Relaxed structures: P63/mmc InGaO3(0001) on C2/m MnPS3(001)

6 cells of InGaO3(0001) on 2 of MnPS3(001), with [01-10] along [100]; the film is strained by +4.8% and +4.8% in the plane and −4.4% along its normal. The learned potential PET-MAD placed the film on the substrate, for up to three pairs of terminations. DFT then relaxed up to 6 Å on each side of the interface, with the rest of the substrate held and the rest of the film rigid, and the same atoms of each slab alone.

The interface (18 Ga, 18 In, 12 Mn, 54 O, 12 P and 36 S atoms), relaxed in r2SCAN+rVV10:
150
Lattice="6.0274 0 0 0 10.4383 0 0 0 50.4" pbc="T T F"
S 3.108 0 6.62
S 0.018 1.696 6.612
S 3.032 3.523 6.612
S 0.094 5.219 6.62
S 3.032 6.915 6.612
S 0.018 8.742 6.612
P 5.069 0 7.132
P 2.055 5.219 7.132
Mn 2.052 1.744 8.229
Mn 5.066 3.475 8.229
Mn 5.066 6.963 8.229
Mn 2.052 8.694 8.229
P 5.063 0 9.326
P 2.05 5.219 9.326
S 0.997 0 9.838
S 4.086 1.696 9.846
S 1.073 3.523 9.846
S 4.011 5.219 9.838
S 1.073 6.915 9.846
S 4.086 8.742 9.846
S 5.095 0 13.117
S 2.006 1.696 13.109
S 5.019 3.523 13.109
S 2.081 5.219 13.117
S 5.019 6.915 13.109
S 2.006 8.742 13.109
P 1.029 0 13.629
P 4.043 5.219 13.629
Mn 4.04 1.744 14.726
Mn 1.026 3.475 14.726
Mn 1.026 6.963 14.726
Mn 4.04 8.694 14.726
P 1.023 0 15.823
P 4.037 5.219 15.823
S 2.985 0 16.335
S 0.046 1.696 16.343
S 3.06 3.523 16.343
S 5.998 5.219 16.335
S 3.06 6.915 16.343
S 0.046 8.742 16.343
S 1.052 0 19.62
S 3.992 1.697 19.609
S 0.983 3.518 19.598
S 4.064 5.219 19.609
S 0.982 6.921 19.598
S 3.992 8.741 19.609
P 3.014 0 20.147
P 0.005 5.219 20.116
Mn 6.021 1.745 21.22
Mn 3.018 3.476 21.222
Mn 3.017 6.962 21.222
Mn 6.02 8.693 21.22
P 6.024 5.219 22.312
P 3.017 -0.001 22.351
S 4.987 0 22.842
S 2.029 1.711 22.834
S 5.051 3.524 22.847
S 1.963 5.219 22.816
S 5.051 6.915 22.847
S 2.028 8.727 22.834
O 2.845 10.436 25.348
O 2.832 3.481 25.365
O 2.833 6.954 25.366
Ga 2.751 1.743 25.959
Ga 2.746 5.217 25.966
Ga 2.752 8.692 25.96
O 2.433 1.732 27.737
O 2.431 5.218 27.745
O 2.433 8.702 27.738
O 5.372 -0.001 27.869
O 5.37 3.478 27.869
O 5.371 6.958 27.87
In 0.313 1.738 28.757
In 0.313 5.218 28.758
In 0.313 8.698 28.757
In 3.437 3.478 28.878
In 3.437 6.958 28.878
In 3.437 10.437 28.878
O 1.421 3.476 29.734
O 1.421 6.959 29.734
O 1.42 10.437 29.734
O 4.356 1.739 29.793
O 4.357 5.218 29.794
O 4.356 8.697 29.794
Ga 1.383 -0.001 31.667
O 0.379 1.738 31.667
Ga 4.397 1.739 31.667
Ga 1.383 3.478 31.667
O 3.392 3.478 31.667
O 0.379 5.218 31.667
Ga 4.397 5.218 31.667
Ga 1.383 6.958 31.667
O 3.392 6.958 31.667
O 0.379 8.697 31.667
Ga 4.397 8.698 31.667
O 3.392 10.437 31.667
O 4.397 1.738 33.574
O 1.384 3.478 33.574
O 4.397 5.218 33.574
O 1.384 6.957 33.574
O 4.397 8.697 33.574
O 1.384 10.437 33.574
In 0.38 1.738 34.541
In 3.393 3.477 34.541
In 0.38 5.217 34.541
In 3.393 6.957 34.541
In 0.38 8.697 34.541
In 3.393 10.436 34.541
O 2.39 1.736 35.509
O 5.404 3.476 35.509
O 2.39 5.215 35.509
O 5.404 6.955 35.509
O 2.39 8.695 35.509
O 5.404 10.434 35.509
O 0.38 1.737 37.417
Ga 2.389 1.738 37.416
O 3.393 3.476 37.417
Ga 5.402 3.477 37.416
O 0.38 5.216 37.417
Ga 2.389 5.217 37.416
O 3.393 6.956 37.417
Ga 5.402 6.957 37.416
O 0.38 8.696 37.417
Ga 2.389 8.696 37.416
O 3.393 10.435 37.417
Ga 5.402 10.436 37.416
O 5.447 3.478 39.294
O 5.447 6.958 39.294
O 5.447 10.437 39.294
O 2.351 1.736 39.353
O 2.351 5.215 39.353
O 2.351 8.695 39.353
In 0.336 1.738 40.22
In 0.336 5.218 40.22
In 0.336 8.697 40.22
In 3.46 3.478 40.328
In 3.46 6.958 40.328
In 3.46 10.437 40.328
O 4.424 1.739 41.21
O 4.424 5.218 41.21
O 4.424 8.697 41.21
O 1.343 -0.001 41.355
O 1.343 3.479 41.355
O 1.343 6.958 41.355
Ga 1.111 3.477 43.155
Ga 1.111 6.956 43.155
Ga 1.111 10.436 43.155
O 1.063 1.736 43.778
O 1.063 5.215 43.778
O 1.063 8.695 43.778

The strained slab of P63/mmc InGaO3(0001) alone (18 Ga, 18 In and 54 O atoms), relaxed in r2SCAN+rVV10:
90
Lattice="6.0274 0 0 0 10.4383 0 0 0 32" pbc="T T F"
O 2.698 3.478 6.789
O 2.698 6.958 6.789
O 2.699 10.437 6.788
Ga 2.655 1.739 7.404
Ga 2.655 5.218 7.404
Ga 2.655 8.698 7.404
O 2.428 1.74 9.196
O 2.428 5.219 9.197
O 2.428 8.698 9.196
O 5.373 0 9.334
O 5.372 3.479 9.334
O 5.372 6.959 9.334
In 0.31 1.74 10.225
In 0.309 5.219 10.224
In 0.31 8.698 10.224
In 3.436 0 10.331
In 3.436 3.479 10.331
In 3.436 6.959 10.331
O 1.422 0 11.195
O 1.422 3.48 11.195
O 1.422 6.959 11.195
O 4.351 1.74 11.254
O 4.351 5.219 11.254
O 4.351 8.699 11.254
Ga 1.383 0.001 13.128
O 3.393 0.001 13.128
O 0.379 1.74 13.128
Ga 4.397 1.74 13.128
Ga 1.383 3.48 13.128
O 3.393 3.48 13.128
O 0.379 5.22 13.128
Ga 4.397 5.22 13.128
Ga 1.383 6.96 13.128
O 3.393 6.959 13.128
O 0.379 8.699 13.128
Ga 4.397 8.699 13.128
O 1.384 0 15.035
O 4.398 1.74 15.035
O 1.384 3.48 15.035
O 4.398 5.219 15.035
O 1.384 6.959 15.035
O 4.398 8.699 15.035
In 3.394 0 16.002
In 0.38 1.74 16.002
In 3.394 3.479 16.002
In 0.38 5.219 16.002
In 3.394 6.959 16.002
In 0.38 8.698 16.002
O 2.39 1.738 16.97
O 5.404 3.477 16.97
O 2.39 5.217 16.97
O 5.404 6.957 16.97
O 2.39 8.697 16.97
O 5.404 10.436 16.97
Ga 5.403 -0.001 18.877
O 0.38 1.738 18.878
Ga 2.389 1.739 18.877
O 3.394 3.478 18.878
Ga 5.403 3.479 18.877
O 0.38 5.218 18.878
Ga 2.389 5.219 18.877
O 3.394 6.957 18.878
Ga 5.403 6.958 18.877
O 0.38 8.697 18.878
Ga 2.389 8.698 18.877
O 3.394 10.437 18.878
O 5.447 0 20.756
O 2.351 1.738 20.814
O 5.447 3.48 20.756
O 2.351 5.217 20.814
O 5.447 6.959 20.756
O 2.351 8.697 20.814
In 0.336 1.74 21.681
In 0.336 5.219 21.681
In 0.336 8.699 21.681
In 3.461 0 21.789
In 3.461 3.48 21.789
In 3.461 6.959 21.789
O 4.425 1.74 22.671
O 4.425 5.22 22.671
O 4.425 8.699 22.671
O 1.343 0.001 22.816
O 1.343 3.481 22.816
O 1.343 6.96 22.816
Ga 1.111 -0.001 24.616
Ga 1.111 3.479 24.616
Ga 1.111 6.958 24.616
O 1.063 1.738 25.239
O 1.063 5.217 25.239
O 1.063 8.697 25.239
